Relaxed point defects in CsSn2I5 (I4/mcm)

Each is one defect in a periodic cell, named by the atoms that it adds and removes. Nearby atoms may have rearranged, and its site needn't be the most stable one. Unless it was free, the lattice is the bulk crystal's, which may come from another functional.

Te in place of one I atom (Cs6I29Sn12Te, charge -1), relaxed in r2SCAN+rVV10:
48
Lattice="4.5036 4.5036 7.9924 -9.0073 9.0073 0 -13.5109 -4.5036 7.9924" pbc="T T T"
Te -8.994 8.97 0.015
I -3.122 1.415 2.098
I -7.655 3.154 2.113
I -10.499 5.876 2.128
I -5.904 7.632 2.158
Cs -4.541 4.524 3.943
Cs -9.074 9.025 3.972
I -5.901 1.457 5.846
I -10.442 3.094 5.85
I -1.463 3.13 5.832
I -7.641 5.971 5.84
I -12.141 7.575 5.846
I -3.16 7.634 5.801
I -5.987 10.387 5.828
I -16.631 5.947 5.858
Sn -14.828 -1.913 7.977
I -8.978 0.058 7.992
Sn -11.711 1.404 7.984
Sn -3.109 1.882 7.977
Sn -16.258 2.804 7.973
Sn -7.543 2.757 7.988
I -13.572 4.478 7.981
I -4.497 4.561 7.974
Sn -19.809 5.77 7.962
Sn -1.717 6.182 7.95
Sn -10.48 6.276 7.976
Sn -14.952 7.175 7.997
Sn -6.341 7.661 7.984
I -9.08 8.991 7.972
I -0.074 9.045 7.959
Sn -2.791 10.619 7.979
Sn -7.159 12.163 7.964
I -12.038 -1.432 10.098
I -14.875 1.356 10.122
I -5.909 1.455 10.13
I -10.418 3.069 10.122
I -1.433 3.128 10.102
I -16.592 5.921 10.136
I -7.628 5.976 10.121
I -12.144 7.572 10.113
Cs -9.007 -0.006 11.999
Cs -13.499 4.475 11.999
Cs -4.49 4.545 11.962
Cs -9.079 9.025 11.984
I -12.096 1.386 13.834
I -7.53 3.073 13.836
I -10.363 5.856 13.822
I -14.898 7.633 13.805

Te in place of one I atom (Cs6I29Sn12Te, charge +1), loosely relaxed in r2SCAN+rVV10:
48
Lattice="4.5036 4.5036 7.9924 -9.0073 9.0073 0 -13.5109 -4.5036 7.9924" pbc="T T T"
I -7.049 8.047 1.53
I -7.606 3.119 2.105
I -3.078 1.435 2.175
I -10.419 5.881 2.296
Cs -4.574 4.599 3.936
Cs -9.016 0.124 4.011
Cs -13.586 4.525 4.02
Cs -9.227 9.12 4.256
I -2.901 7.497 5.729
I -16.651 5.931 5.804
I -5.917 1.559 5.904
I -10.412 3.149 5.866
I -1.467 3.271 5.903
I -7.648 6.018 5.872
I -5.966 10.3 5.911
I -12.302 7.626 5.962
Sn -2.806 10.023 7.431
Sn -10.226 -2.784 7.881
I -8.969 0.031 7.947
Sn -11.716 1.424 7.908
Sn -3.243 1.886 7.949
Sn -16.303 2.73 7.89
I -4.51 4.65 7.945
I -18.005 0.055 8.044
Sn -7.493 3.103 8.018
I -13.563 4.483 8.01
Sn -14.951 7.142 8.008
Sn -10.639 6.272 8.079
Sn -6.4 7.672 8.069
I -9.129 8.986 8.12
Sn -1.641 5.864 8.183
Sn -7.212 11.996 8.205
Sn -14.586 -1.678 8.327
I -16.786 5.681 10.045
I -12.02 -1.495 10.14
I -14.86 1.346 10.105
I -5.883 1.602 10.075
I -10.339 3.002 10.082
I -1.517 3.223 10.134
I -7.678 5.894 10.155
I -12.268 7.623 10.173
Cs -8.776 -0.118 11.793
Cs -13.335 4.355 11.973
I -14.869 7.422 13.63
I -7.558 3.11 13.822
I -10.302 5.848 13.8
I -11.495 1.143 13.998
Te -9.17 0.016 15.682

Te in place of one I atom (Cs6I29Sn12Te, charge +3), relaxed in r2SCAN+rVV10:
48
Lattice="4.5036 4.5036 7.9924 -9.0073 9.0073 0 -13.5109 -4.5036 7.9924" pbc="T T T"
I -10.038 6.977 1.998
I -5.736 7.651 2.129
I -3.143 1.42 2.216
I -7.759 3.341 2.201
Cs -4.474 4.564 4.044
Cs -13.425 4.57 4.097
Cs -8.623 9.121 4.637
I -16.58 5.893 5.74
I -5.906 1.406 5.786
I -10.343 3.172 5.779
I -3.274 7.829 5.888
I -1.495 3.059 6.011
I -7.601 5.844 5.97
I -11.971 7.72 5.991
I -5.596 11.327 6.191
I -9.124 -0.076 7.683
Sn -7.617 2.744 7.832
Sn -18.849 5.41 7.826
Sn -11.987 1.887 7.879
Sn -16.088 2.647 7.939
I -13.527 4.435 7.948
Sn -15.264 7.775 7.865
Sn -15.297 -1.6 7.966
Sn -1.933 6.296 8.046
I 0.014 8.992 7.991
Sn -2.688 10.549 8.014
Sn -2.77 1.224 8.135
I -4.516 4.59 8.054
Sn -6.022 7.173 8.108
Sn 0.849 3.532 8.163
Sn -10.377 6.249 8.158
I -8.879 9.128 8.299
I -12.39 -2.338 9.758
I -6.059 1.284 10.015
I -10.403 3.228 10.02
I -16.551 5.978 9.993
I -14.722 1.147 10.099
I -1.447 3.14 10.241
I -7.672 5.906 10.213
I -12.078 7.602 10.211
Cs -9.503 -0.093 11.306
Cs -13.542 4.427 11.938
Cs -4.596 4.471 11.89
I -10.221 5.653 13.784
I -14.828 7.549 13.771
I -12.277 1.333 13.855
I -7.963 1.961 13.952
Te -18.006 8.989 15.968

Te in place of one I atom (Cs6I29Sn12Te, atomic moments summing to 0.6 μB), relaxed in r2SCAN+rVV10:
48
Lattice="4.5036 4.5036 7.9924 -9.0073 9.0073 0 -13.5109 -4.5036 7.9924" pbc="T T T"
I -3.009 1.414 2.121
I -7.67 3.174 2.137
I -10.466 6.014 2.148
I -6.11 7.637 2.114
Cs -4.53 4.566 3.94
Cs -9.081 9.067 4.154
I -5.894 1.473 5.823
I -10.429 3.106 5.831
I -16.664 5.899 5.842
I -3.156 7.669 5.813
I -1.417 3.214 5.866
I -7.637 5.985 5.88
I -12.167 7.601 5.886
I -5.972 10.5 5.884
I -8.998 0.034 7.925
Sn -11.711 1.444 7.947
Sn -7.571 2.746 7.943
Sn -19.644 5.708 7.922
Sn -2.786 10.388 7.926
Sn -14.758 -1.78 8.024
Sn -3.1 1.911 7.976
Sn -16.207 2.789 7.968
Sn 1.712 3.197 8.02
I -13.564 4.47 7.978
I -4.499 4.595 7.977
Sn -1.79 6.126 7.985
Sn -10.498 6.305 8.006
Sn -14.976 7.152 7.988
Sn -6.362 7.661 8.019
I -9.08 9.031 8.034
I -12.056 -1.565 10.057
I -14.839 1.336 10.132
I -5.907 1.457 10.075
I -10.408 3.072 10.081
I -1.414 3.175 10.114
I -16.646 5.827 10.089
I -7.632 5.971 10.133
I -12.174 7.585 10.126
Cs -8.989 -0.049 11.806
Cs -13.486 4.465 12.005
Cs -4.51 4.528 11.964
Cs -9.071 9.047 11.985
I -7.563 2.935 13.833
I -10.327 5.834 13.813
I -15.006 7.606 13.794
I -11.924 1.365 13.857
Te -9.015 -0.006 15.965
I -13.557 4.539 15.972

Te in place of one I atom (Cs6I29Sn12Te, charge +2, atomic moments summing to 0.6 μB), relaxed in r2SCAN+rVV10:
48
Lattice="4.5036 4.5036 7.9924 -9.0073 9.0073 0 -13.5109 -4.5036 7.9924" pbc="T T T"
I -10.046 6.887 1.858
I -5.863 7.626 2.114
I -3.114 1.378 2.248
I -7.787 3.304 2.156
Cs -4.532 4.512 4.013
Cs -13.445 4.566 4.067
Cs -8.782 9.179 4.388
I -5.928 1.381 5.837
I -10.379 3.123 5.84
I -16.595 5.899 5.818
I -3.198 7.739 5.836
I -1.454 3.105 5.949
I -7.637 5.889 5.88
I -12.005 7.671 5.931
I -5.876 10.855 6.033
I -9.079 -0.06 7.802
Sn 1.08 3.433 7.846
Sn -2.786 10.569 7.841
Sn -16.152 2.71 7.934
Sn -7.613 2.728 7.932
Sn -15.276 7.687 7.874
Sn -12.004 1.841 7.981
I -13.502 4.433 7.998
I -4.526 4.584 7.996
Sn -6.007 7.192 7.995
Sn -15.187 -1.617 8.138
Sn -2.757 1.304 8.117
Sn -19.104 5.526 8.125
Sn -1.874 6.249 8.054
Sn -10.392 6.268 8.073
I -8.936 9.091 8.193
I -12.138 -1.865 9.937
I -16.577 5.904 10.04
I -14.808 1.239 10.143
I -6.004 1.341 10.07
I -10.372 3.142 10.104
I -1.441 3.121 10.167
I -7.637 5.925 10.15
I -12.074 7.628 10.162
Cs -9.248 -0.166 11.594
Cs -4.582 4.466 11.93
Cs -13.482 4.479 11.965
I -14.888 7.609 13.727
I -10.215 5.702 13.824
I -12.151 1.355 13.872
I -7.932 2.135 14.095
Te -8.993 0.005 15.968
I -13.505 4.498 15.977
